Relaxed structures: Pnma SrCaSi(001) on P4/mmm TlAlF4(001)

2 cells of SrCaSi(001) on 6 of TlAlF4(001), with [010] along [110]; the film is strained by +4.3% and −4.7% in the plane and +0.2% along its normal. The learned potential PET-MAD placed the film on the substrate, for up to three pairs of terminations. DFT then relaxed up to 6 Å on each side of the interface, with the rest of the substrate held and the rest of the film rigid, and the same atoms of each slab alone.

The interface (18 Al, 20 Ca, 72 F, 20 Si, 20 Sr and 18 Tl atoms), relaxed in r2SCAN+rVV10:
168
Lattice="3.623 3.623 0 -10.8689 10.8689 0 0 0 56" pbc="T T F"
Tl -3.619 3.625 7.373
Tl -7.242 7.248 7.373
Tl -10.865 10.871 7.373
F 1.804 1.823 8.263
F -1.819 5.446 8.263
F 1.816 5.413 8.264
F -1.807 9.036 8.264
F -5.442 9.069 8.263
F -5.429 12.659 8.264
F 0.002 1.495 10.037
Al -1.81 1.812 10.028
Al 1.813 1.812 10.027
F -1.52 3.623 10.026
F -3.621 5.118 10.037
Al -5.433 5.435 10.028
Al -1.81 5.435 10.027
F 0.002 5.756 10.019
F -5.143 7.246 10.026
F -7.244 8.741 10.037
Al -9.055 9.058 10.028
Al -5.433 9.058 10.027
F -3.621 9.379 10.019
F -8.766 10.869 10.026
F -7.244 13.002 10.019
F 1.514 3.623 10.062
F -2.109 7.246 10.062
F -5.732 10.869 10.062
F -1.814 1.827 11.795
F -1.799 5.423 11.794
F -5.437 5.45 11.795
F -5.422 9.046 11.794
F -9.06 9.073 11.795
F -9.045 12.669 11.794
Tl 0 0 13.164
Tl -3.623 3.623 13.164
Tl 0 3.623 13.164
Tl -7.246 7.246 13.164
Tl -3.623 7.246 13.164
Tl -7.246 10.869 13.164
F -1.812 1.812 14.523
F 1.812 1.811 14.523
F -5.435 5.434 14.523
F -1.812 5.434 14.523
F -9.057 9.057 14.523
F -5.434 9.057 14.523
Al -1.812 1.812 16.296
F 0 1.811 16.296
Al 1.812 1.811 16.296
F -1.812 3.623 16.296
F 1.811 3.623 16.296
Al -5.435 5.434 16.296
F -3.623 5.434 16.296
Al -1.812 5.434 16.296
F 0 5.434 16.296
F -5.434 7.246 16.296
F -1.812 7.246 16.296
Al -9.057 9.057 16.296
F -7.246 9.057 16.296
Al -5.434 9.057 16.296
F -3.623 9.057 16.296
F -9.057 10.869 16.296
F -5.435 10.869 16.296
F -7.246 12.68 16.296
F -1.812 1.812 18.068
F 1.812 1.811 18.068
F -5.435 5.434 18.068
F -1.812 5.434 18.068
F -9.057 9.057 18.068
F -5.434 9.057 18.068
Tl 0 0 19.427
Tl -3.623 3.623 19.427
Tl 0 3.623 19.427
Tl -7.246 7.246 19.427
Tl -3.623 7.246 19.427
Tl -7.246 10.869 19.427
F 1.614 1.788 20.734
F -1.562 1.884 20.845
F -1.903 5.313 20.796
F -5.25 5.474 20.776
F -8.835 9.025 20.81
F -5.638 9.108 20.881
F -7.23 13.027 22.254
F 1.549 3.624 22.432
F 0.04 5.699 22.368
F -2.043 7.258 22.436
F -3.61 9.305 22.352
Al 1.844 1.845 22.473
Al -1.764 5.421 22.542
Al -5.434 5.451 22.536
F -8.714 10.927 22.469
Al -1.8 1.82 22.595
F -5.213 7.26 22.563
Al -9.026 9.109 22.56
Al -5.433 9.104 22.644
F -1.522 3.612 22.706
F -3.606 5.204 22.713
F -5.674 10.945 22.656
F 0.058 1.471 22.793
F -7.255 8.865 22.859
F 1.785 5.217 24.342
F -1.611 5.604 24.271
F -1.953 9.043 24.34
F -8.834 12.792 24.259
F -5.8 13.03 24.284
F -5.163 9.08 24.364
Tl -3.54 7.027 25.047
Sr -0.068 0.198 25.267
Tl -7.168 10.838 25.444
Tl -1.421 4.373 26.437
Sr -2.215 9.308 27.105
Si -8.295 11.801 27.855
Si -2.737 6.172 27.985
Ca 0.592 3.087 28.198
Ca -6.162 9.646 28.203
Ca -6.125 13.244 29.172
Ca -0.098 7.168 29.296
Si -3.733 10.84 29.626
Si 2.077 5.167 29.769
Sr -3.949 7.4 30.477
Sr 1.626 1.852 30.877
Sr -1.17 4.622 31.603
Sr -6.621 10.102 31.673
Si -0.864 7.957 32.455
Si -6.298 13.391 32.455
Ca 2.446 4.655 32.66
Ca -2.989 10.09 32.66
Ca -3.144 6.612 34.073
Ca -8.578 12.047 34.073
Si 0.169 3.314 34.281
Si -5.266 8.748 34.281
Sr 0.464 6.62 35.035
Sr -4.971 12.054 35.035
Sr 3.185 3.902 36.263
Sr -2.25 9.336 36.263
Si -2.546 6.026 37.015
Si -7.981 11.46 37.015
Ca -0.424 3.894 37.222
Ca -5.858 9.328 37.222
Ca -0.269 7.373 38.639
Ca -5.704 12.808 38.639
Si 1.856 5.24 38.843
Si -3.579 10.674 38.843
Sr 1.553 1.926 39.599
Sr -3.881 7.361 39.599
Sr -1.164 4.644 40.826
Sr -6.598 10.079 40.826
Si -0.864 7.957 41.58
Si -6.298 13.391 41.58
Ca 2.446 4.655 41.786
Ca -2.989 10.09 41.786
Ca -3.144 6.612 43.199
Ca -8.578 12.047 43.199
Si 0.169 3.314 43.407
Si -5.266 8.748 43.407
Sr 0.498 6.594 44.156
Sr -4.936 12.028 44.156
Sr 3.226 3.863 45.378
Sr -2.208 9.297 45.378
Si -2.585 6.054 46.221
Si -8.019 11.488 46.221
Ca -0.468 3.938 46.345
Ca -5.903 9.372 46.345
Si 1.917 5.173 47.813
Ca -0.137 7.226 47.794
Si -3.518 10.608 47.813
Ca -5.571 12.66 47.794
Sr 1.284 2.183 48.655
Sr -4.151 7.617 48.655

The strained slab of Pnma SrCaSi(001) alone (20 Ca, 20 Si and 20 Sr atoms), relaxed in r2SCAN+rVV10:
60
Lattice="3.623 3.623 0 -10.8689 10.8689 0 0 0 34.56" pbc="T T F"
Sr 3.586 3.628 6.553
Sr -1.846 9.059 6.553
Ca -0.433 4.023 7.408
Si -2.498 6.088 7.413
Ca -5.872 9.461 7.404
Si -7.936 11.526 7.412
Ca -0.109 7.321 8.876
Ca -5.545 12.758 8.875
Si 2.008 5.205 8.972
Si -3.428 10.641 8.969
Sr 1.623 1.967 9.841
Sr -3.812 7.402 9.837
Sr -1.081 4.672 11.057
Sr -6.516 10.106 11.056
Si -0.749 7.958 11.806
Si -6.184 13.392 11.806
Ca 2.561 4.656 12.011
Ca -2.874 10.091 12.011
Ca -3.029 6.613 13.425
Ca -8.463 12.047 13.425
Si 0.284 3.314 13.632
Si -5.151 8.749 13.632
Sr 0.579 6.621 14.386
Sr -4.856 12.055 14.386
Sr 3.3 3.902 15.614
Sr -2.135 9.337 15.614
Si -2.431 6.027 16.366
Si -7.866 11.461 16.366
Ca -0.309 3.895 16.573
Ca -5.743 9.329 16.573
Ca -0.155 7.374 17.99
Ca -5.589 12.809 17.99
Si 1.971 5.241 18.194
Si -3.464 10.675 18.194
Sr 1.668 1.927 18.95
Sr -3.766 7.361 18.95
Sr -1.049 4.645 20.177
Sr -6.483 10.079 20.177
Si -0.749 7.958 20.932
Si -6.184 13.392 20.932
Ca 2.561 4.656 21.137
Ca -2.874 10.091 21.137
Ca -3.029 6.613 22.55
Ca -8.463 12.047 22.55
Si 0.284 3.314 22.758
Si -5.151 8.749 22.758
Sr 0.613 6.594 23.507
Sr -4.821 12.029 23.507
Sr 3.341 3.864 24.729
Sr -2.094 9.298 24.729
Si -2.47 6.055 25.572
Si -7.904 11.489 25.572
Ca -0.354 3.939 25.697
Ca -5.788 9.373 25.697
Ca -0.022 7.226 27.145
Ca -5.456 12.661 27.145
Si 2.032 5.174 27.164
Si -3.403 10.609 27.164
Sr 1.399 2.184 28.006
Sr -4.036 7.618 28.006
